Relaxed point defects in Ba3SbN (P63/mmc)

Each is one defect in a periodic cell, named by the atoms that it adds and removes. Nearby atoms may have rearranged, and its site needn't be the most stable one. Unless it was free, the lattice is the bulk crystal's, which may come from another functional.

One N vacancy (Ba36N11Sb12), relaxed in r2SCAN:
59
Lattice="-11.3926 -6.5775 0 11.3926 -6.5775 0 0 0 13.3489" pbc="T T T"
N -3.794 -6.576 0.132
N 3.801 -6.576 0.132
Sb -3.763 -10.978 1.807
Ba -5.599 -7.631 1.797
Ba -1.977 -7.612 1.797
Ba 1.985 -7.612 1.797
Ba 5.607 -7.631 1.797
Ba -3.805 -4.485 1.797
Ba 3.812 -4.485 1.797
Sb -7.621 -4.401 1.807
Sb 0.004 -4.348 1.807
Ba 0.004 -10.959 1.956
Ba -9.488 -7.673 1.956
Ba -1.897 -1.095 1.956
N -11.389 -6.576 3.4
N -3.794 -6.576 3.465
N 3.801 -6.576 3.465
Sb -7.613 -8.756 5.144
Sb 0.004 -8.793 5.144
Ba -3.804 -8.668 5.136
Ba 3.812 -8.668 5.136
Ba -5.601 -5.52 5.136
Ba -1.976 -5.539 5.136
Ba 1.984 -5.539 5.136
Ba 5.608 -5.52 5.136
Sb -3.772 -2.178 5.144
Ba -1.83 -12.094 5.19
Ba -9.555 -5.517 5.19
Ba 0.004 -2.116 5.19
N -11.389 -6.576 6.826
N -3.794 -6.576 6.806
N 3.801 -6.576 6.806
Sb -3.771 -10.974 8.485
Ba 0.004 -11.037 8.468
Ba -9.556 -7.634 8.468
Ba -5.601 -7.632 8.475
Ba -1.975 -7.612 8.475
Ba 1.983 -7.612 8.475
Ba 5.608 -7.632 8.475
Ba -3.805 -4.483 8.475
Ba 3.813 -4.483 8.475
Sb -7.614 -4.396 8.485
Sb 0.004 -4.357 8.485
Ba -1.829 -1.057 8.468
N -3.794 -6.576 10.147
N 3.801 -6.576 10.147
N -11.389 -6.576 10.249
Ba -1.897 -12.056 11.7
Ba -9.487 -5.478 11.7
Ba 0.004 -2.194 11.7
Sb -7.62 -8.752 11.818
Sb 0.004 -8.801 11.818
Ba -3.804 -8.667 11.811
Ba 3.812 -8.667 11.811
Ba -5.599 -5.521 11.811
Ba -1.978 -5.539 11.811
Ba 1.985 -5.539 11.811
Ba 5.607 -5.521 11.811
Sb -3.765 -2.174 11.818
